Relaxed structures: Cmcm HfGe2(001) on P21/c BaO2H2(10-1)

5 cells of HfGe2(001) on 2 of BaO2H2(10-1), with [510] along [111]; the film is strained by +4.3% and −1.8% in the plane and −0.6% along its normal. The learned potential PET-MAD placed the film on the substrate, for up to three pairs of terminations. DFT then relaxed up to 6 Å on each side of the interface, with the rest of the substrate held and the rest of the film rigid, and the same atoms of each slab alone.

The interface (48 Ba, 70 Ge, 96 H, 35 Hf and 96 O atoms), relaxed in r2SCAN+rVV10:
345
Lattice="7.7902 9.2804 0 -7.7902 9.2804 0 0 0 48" pbc="T T F"
H -1.634 3.978 7.062
H -1.634 13.258 7.062
H -1.426 9.104 7.614
H 6.364 9.104 7.614
O -1.714 4.117 8.011
O -1.714 13.397 8.011
O -0.948 9.372 8.405
O 6.843 9.372 8.405
O 2.831 3.863 8.843
O 2.831 13.143 8.843
O -4.051 8.615 8.894
O 3.739 8.615 8.894
H -0.252 1.579 9.194
Ba -3.388 5.906 9.16
Ba 4.402 5.906 9.16
H -0.252 10.86 9.194
H -1.105 7.667 9.303
Ba -2.893 11.264 9.304
Ba 4.897 11.264 9.304
H -1.105 16.948 9.303
H 2.714 3.308 9.636
Ba 0.379 4.591 9.565
H 2.714 12.588 9.636
Ba 0.378 13.871 9.565
H -3.581 8.669 9.74
H 4.209 8.669 9.74
Ba -6.497 8.773 9.651
Ba 1.293 8.773 9.651
O -0.892 6.911 9.886
O -0.892 16.191 9.886
O -0.011 2.005 10.036
O -0.011 11.286 10.036
H -1.779 8.986 10.566
H 6.011 8.985 10.566
H -6.051 11.33 10.665
H 1.74 11.33 10.665
O 2.307 6.301 10.79
O 2.307 15.582 10.79
O -5.15 11.307 11.036
O 2.64 11.307 11.036
O -2.633 4.189 11.118
O -2.633 13.47 11.118
O -2.323 9.287 11.306
O 5.467 9.287 11.306
H 1.819 6.819 11.45
H 1.819 16.1 11.45
H -1.743 4.3 11.499
H -1.743 13.58 11.499
O 0.08 4.43 12.24
O -6.754 8.681 12.2
O 1.036 8.681 12.2
O 0.08 13.711 12.24
H -4.177 6.841 12.296
H 3.613 6.841 12.296
H -2.75 12.337 12.539
H 5.04 12.337 12.539
Ba -0.42 1.647 12.623
Ba -0.42 10.928 12.623
Ba 2.772 4.281 12.738
Ba -1.165 7.001 12.659
Ba 2.772 13.561 12.738
Ba -1.165 16.282 12.659
Ba -4.289 9.647 12.992
Ba 3.501 9.647 12.992
H -6.676 8.183 13.053
H 1.115 8.183 13.053
H -0.255 4.494 13.15
O -3.859 6.861 13.215
O 3.931 6.861 13.215
H -0.255 13.774 13.15
O -2.829 11.897 13.415
O 4.962 11.897 13.415
H -5.645 6.958 14.006
H 2.146 6.958 14.006
H -2.047 4.298 14.059
H -2.048 13.579 14.059
O 1.574 2 14.261
O 1.574 11.281 14.261
O 1.253 7.118 14.372
O 1.253 16.399 14.372
O -1.253 9.113 14.5
O 6.537 9.113 14.5
O -1.574 4.95 14.611
O -1.574 14.231 14.611
H 2.047 2.652 14.813
H 2.047 11.932 14.813
H -2.146 9.273 14.866
H 5.645 9.273 14.866
O 2.829 4.334 15.457
O 2.829 13.614 15.457
O -3.941 9.333 15.621
O 3.849 9.333 15.621
H 0.311 2.493 15.678
H 0.311 11.774 15.678
Ba -3.5 6.56 15.894
Ba 4.29 6.56 15.894
H -1.153 8.03 15.891
H 6.637 8.03 15.891
Ba -6.66 9.239 16.118
Ba 1.13 9.239 16.118
Ba -2.765 11.923 16.091
Ba 5.025 11.923 16.091
H 2.742 3.852 16.317
Ba 0.395 5.322 16.314
H 2.742 13.133 16.317
Ba 0.395 14.602 16.314
H -3.584 9.389 16.531
H 4.206 9.389 16.531
O -0.046 2.549 16.587
O -0.046 11.83 16.587
O -1.066 7.548 16.751
O -1.066 16.829 16.751
H 1.75 2.609 17.342
H 1.75 11.89 17.342
H -1.848 9.23 17.396
H 5.943 9.23 17.396
O -5.469 6.932 17.597
O 2.321 6.932 17.597
O -5.148 12.05 17.709
O 2.642 12.05 17.709
O -2.642 4.764 17.836
O -2.642 14.044 17.836
O -2.321 9.882 17.948
O 5.469 9.882 17.948
H -5.943 7.583 18.149
H 1.848 7.583 18.149
H -1.75 4.924 18.203
H -1.75 14.204 18.203
O -6.724 9.265 18.794
O 1.066 9.265 18.794
O 0.046 4.984 18.958
H -4.206 7.425 19.014
H 3.584 7.425 19.014
O 0.046 14.264 18.958
Ba -0.395 2.211 19.231
H -2.742 3.681 19.228
Ba -0.395 11.492 19.231
H -2.742 12.961 19.228
Ba -1.13 7.574 19.427
Ba -1.13 16.854 19.427
Ba 2.765 4.89 19.454
Ba 2.765 14.171 19.454
H -6.637 8.784 19.654
H 1.153 8.784 19.654
Ba -4.29 10.253 19.651
Ba 3.5 10.253 19.651
H -0.311 5.04 19.867
O -3.849 7.481 19.924
O 3.941 7.481 19.924
H -0.311 14.32 19.867
O -2.829 12.48 20.088
O 4.962 12.48 20.088
H -2.047 4.881 20.732
H -5.645 7.541 20.678
H 2.146 7.541 20.678
H -2.048 14.161 20.732
O 1.574 2.583 20.934
O 1.574 11.863 20.934
O 1.253 7.701 21.045
O 1.253 16.981 21.045
O -1.253 9.695 21.173
O 6.537 9.695 21.173
O -1.574 5.533 21.284
O -1.574 14.813 21.284
H 2.047 3.235 21.486
H -2.146 9.855 21.539
H 5.645 9.855 21.539
H 2.047 12.515 21.486
O 2.858 4.933 22.133
O 2.83 14.184 22.156
O -3.932 9.938 22.332
O 3.858 9.945 22.341
H 0.286 3.118 22.375
H 0.315 12.373 22.422
Ba -3.504 7.16 22.55
Ba 4.308 7.156 22.553
H -1.169 8.618 22.627
H 6.639 8.599 22.601
Ba -6.687 9.836 22.773
Ba 1.107 9.82 22.837
Ba -2.753 12.509 22.774
Ba 5.028 12.515 22.791
H 2.737 4.437 22.976
Ba 0.383 5.916 22.979
H 2.729 13.737 23.026
Ba 0.373 15.17 23.04
H -3.516 9.954 23.212
H 4.27 9.95 23.223
O -0.075 3.177 23.278
O -0.055 12.424 23.323
O 6.729 8.11 23.448
O -1.078 8.136 23.478
H 1.707 3.224 23.982
H 6.081 9.858 24.125
H 1.714 12.53 24.111
O -5.532 7.492 24.219
O 2.248 7.556 24.155
H -1.779 9.76 24.188
O 2.598 3.356 24.357
O -2.566 5.476 24.406
O -2.473 14.689 24.431
O 2.587 12.685 24.514
O -2.224 10.465 24.695
O 5.613 10.505 24.679
H -6.048 8.067 24.808
H 1.753 8.067 24.819
H -1.724 5.531 24.891
H -1.687 14.78 24.997
H 3.598 8.09 25.35
H -4.195 8.021 25.416
O -6.964 9.88 25.369
O 0.871 9.748 25.535
H -2.712 4.173 25.593
O 0.057 5.596 25.666
H -2.81 13.428 25.715
O 0.133 14.909 25.885
Ba -0.358 2.919 25.983
Ba -0.489 12.114 25.981
Ba 2.939 5.591 26.061
Ba 6.639 8.121 26.126
Ba -1.133 7.991 26.201
O 4.051 8.111 26.214
H -6.662 9.538 26.241
Ba -4.357 10.756 26.152
Ba 3.053 14.827 26.192
O -3.76 8.057 26.29
Ba 3.574 10.782 26.281
O -2.836 3.651 26.409
H 1.123 9.483 26.431
O -2.979 12.886 26.509
H 0.098 5.594 26.639
H -0.05 14.852 26.839
H 2.43 7.965 27.206
H -5.246 8.431 27.294
O 1.565 7.585 27.488
O 1.839 3.556 27.564
O -6.049 8.926 27.589
H 2.808 3.525 27.695
O 1.502 11.64 27.669
H 1.759 12.561 27.88
Ge -0.769 1.777 29.427
Ge -0.76 5.539 29.418
Hf 1.414 7.461 29.524
Ge -0.805 9.352 29.473
Ge -0.815 13.141 29.514
Ge -0.783 16.591 29.513
Hf 1.411 3.672 29.62
Ge 3.68 5.601 29.563
Ge -4.111 7.278 29.599
Hf -6.327 9.183 29.589
Ge 3.64 9.34 29.557
Ge -4.092 11.067 29.603
Ge 3.663 13.111 29.597
Hf 1.377 11.173 29.701
Hf 1.432 14.847 29.91
Hf -1.844 3.696 31.334
Hf -1.837 7.415 31.328
Ge 3.651 7.444 31.327
Hf 5.901 9.27 31.343
Ge -4.127 12.989 31.326
Ge -4.098 9.242 31.355
Ge 3.679 11.147 31.354
Hf -1.871 11.157 31.373
Hf -1.913 14.857 31.445
Ge 0.665 1.814 31.476
Ge -4.072 5.559 31.465
Ge 0.69 5.58 31.462
Ge 0.653 9.255 31.501
Ge 0.613 12.966 31.568
Ge 0.627 16.742 31.561
Ge -1.128 1.853 33.285
Hf 1.455 3.704 33.329
Ge -1.111 5.56 33.279
Ge 3.662 5.566 33.301
Ge -4.085 7.427 33.319
Ge -1.138 9.27 33.295
Ge 3.681 9.284 33.287
Ge -4.106 11.127 33.286
Ge -1.17 12.988 33.327
Ge 3.705 12.973 33.315
Ge -1.167 16.721 33.318
Hf 1.459 7.414 33.353
Hf -6.31 9.283 33.368
Hf 1.473 11.118 33.361
Hf 1.485 14.843 33.358
Ge 0.658 1.848 35.181
Hf -1.925 3.711 35.181
Ge -4.122 5.562 35.184
Ge 0.658 5.56 35.181
Hf -1.925 7.423 35.181
Ge 3.668 7.418 35.184
Ge -4.122 9.274 35.184
Ge 0.658 9.272 35.181
Hf 5.865 9.279 35.181
Hf -1.925 11.135 35.181
Ge 3.668 11.13 35.184
Ge -4.122 12.986 35.184
Ge 0.658 12.984 35.181
Hf -1.925 14.847 35.181
Ge 0.658 16.696 35.181
Ge -1.201 1.853 37.035
Hf 1.504 3.704 37.006
Ge -1.201 5.566 37.035
Hf 1.505 7.416 37.006
Hf -6.286 9.272 37.006
Ge -1.201 9.278 37.035
Hf 1.505 11.128 37.006
Ge -1.201 12.99 37.035
Hf 1.505 14.841 37.006
Ge -1.201 16.702 37.035
Ge 3.697 5.561 37.068
Ge -4.093 7.417 37.068
Ge 3.697 9.273 37.068
Ge -4.093 11.129 37.068
Ge 3.697 12.985 37.068
Ge 0.59 1.849 38.795
Ge 0.59 5.562 38.795
Ge 0.59 9.274 38.795
Ge 0.59 12.986 38.795
Ge 0.59 16.698 38.795
Hf -1.861 3.707 39.029
Ge -4.077 5.565 39.035
Hf -1.861 7.419 39.029
Ge 3.713 7.421 39.035
Ge -4.077 9.277 39.035
Hf 5.93 9.275 39.029
Hf -1.861 11.131 39.029
Ge 3.713 11.133 39.035
Ge -4.077 12.989 39.035
Hf -1.861 14.843 39.029
Hf 1.407 3.705 40.557
Hf 1.407 7.417 40.557
Hf -6.383 9.273 40.557
Hf 1.407 11.129 40.557
Hf 1.407 14.841 40.557
Ge 3.621 5.561 40.838
Ge -4.169 7.417 40.838
Ge 3.621 9.273 40.838
Ge -4.169 11.129 40.838
Ge 3.621 12.985 40.838
Ge -0.707 1.85 40.948
Ge -0.707 5.562 40.948
Ge -0.707 9.274 40.948
Ge -0.707 12.986 40.948
Ge -0.707 16.699 40.948

The strained slab of Cmcm HfGe2(001) alone (70 Ge and 35 Hf atoms), relaxed in r2SCAN+rVV10:
105
Lattice="7.7902 9.2804 0 -7.7902 9.2804 0 0 0 25.6" pbc="T T F"
Ge -0.757 1.854 7.085
Ge -0.757 5.567 7.085
Ge -0.757 9.279 7.085
Ge -0.757 12.991 7.085
Ge -0.757 16.703 7.085
Ge 3.545 5.566 7.167
Ge -4.245 7.422 7.167
Ge 3.545 9.279 7.167
Ge -4.245 11.135 7.167
Ge 3.545 12.991 7.167
Hf 1.348 3.71 7.401
Hf 1.348 7.422 7.401
Hf -6.442 9.278 7.401
Hf 1.348 11.134 7.401
Hf 1.348 14.846 7.401
Hf -1.921 3.711 8.932
Hf -1.921 7.423 8.932
Hf 5.869 9.279 8.932
Hf -1.921 11.135 8.932
Hf -1.921 14.847 8.932
Ge -4.136 5.566 8.97
Ge 3.654 7.422 8.97
Ge -4.136 9.278 8.97
Ge 3.654 11.135 8.97
Ge -4.136 12.991 8.97
Ge 0.619 1.854 9.177
Ge 0.619 5.566 9.177
Ge 0.619 9.278 9.177
Ge 0.619 12.99 9.177
Ge 0.619 16.702 9.177
Ge -1.184 1.856 10.913
Ge -1.184 5.568 10.913
Ge 3.655 5.566 10.905
Ge -4.135 7.422 10.905
Ge -1.184 9.281 10.913
Ge 3.655 9.278 10.905
Ge -4.135 11.134 10.905
Ge -1.184 12.993 10.913
Ge 3.655 12.99 10.905
Ge -1.184 16.705 10.913
Hf 1.444 3.709 10.981
Hf 1.444 7.421 10.981
Hf -6.346 9.277 10.981
Hf 1.444 11.133 10.981
Hf 1.444 14.846 10.981
Ge 0.625 1.851 12.802
Hf -1.959 3.714 12.802
Ge -4.156 5.565 12.805
Ge 0.625 5.563 12.802
Hf -1.959 7.427 12.802
Ge 3.635 7.421 12.805
Ge -4.156 9.277 12.805
Ge 0.625 9.275 12.802
Hf 5.832 9.283 12.802
Hf -1.958 11.139 12.802
Ge 3.635 11.133 12.805
Ge -4.156 12.989 12.805
Ge 0.625 12.988 12.802
Hf -1.959 14.851 12.802
Ge 0.625 16.7 12.802
Hf 1.471 3.708 14.626
Hf 1.471 7.42 14.626
Hf -6.319 9.276 14.626
Hf 1.471 11.132 14.626
Hf 1.471 14.844 14.626
Ge -1.234 1.857 14.656
Ge -1.234 5.569 14.656
Ge 3.664 5.564 14.688
Ge -4.126 7.42 14.688
Ge -1.234 9.281 14.656
Ge 3.664 9.276 14.688
Ge -4.126 11.132 14.688
Ge -1.234 12.993 14.656
Ge 3.664 12.988 14.688
Ge -1.234 16.706 14.656
Ge 0.556 1.853 16.416
Ge 0.556 5.565 16.416
Ge 0.556 9.277 16.416
Ge 0.556 12.989 16.416
Ge 0.556 16.701 16.416
Hf -1.894 3.71 16.649
Hf -1.894 7.422 16.649
Hf 5.896 9.278 16.649
Hf -1.894 11.135 16.649
Hf -1.894 14.847 16.649
Ge -4.111 5.568 16.655
Ge 3.679 7.424 16.655
Ge -4.111 9.28 16.655
Ge 3.679 11.136 16.655
Ge -4.111 12.992 16.655
Hf 1.374 3.708 18.177
Hf 1.374 7.42 18.177
Hf -6.416 9.276 18.177
Hf 1.374 11.132 18.177
Hf 1.374 14.845 18.177
Ge 3.588 5.564 18.458
Ge -4.202 7.421 18.458
Ge 3.588 9.277 18.458
Ge -4.202 11.133 18.458
Ge 3.588 12.989 18.458
Ge -0.741 1.853 18.568
Ge -0.741 5.566 18.568
Ge -0.741 9.278 18.568
Ge -0.741 12.99 18.568
Ge -0.741 16.702 18.568
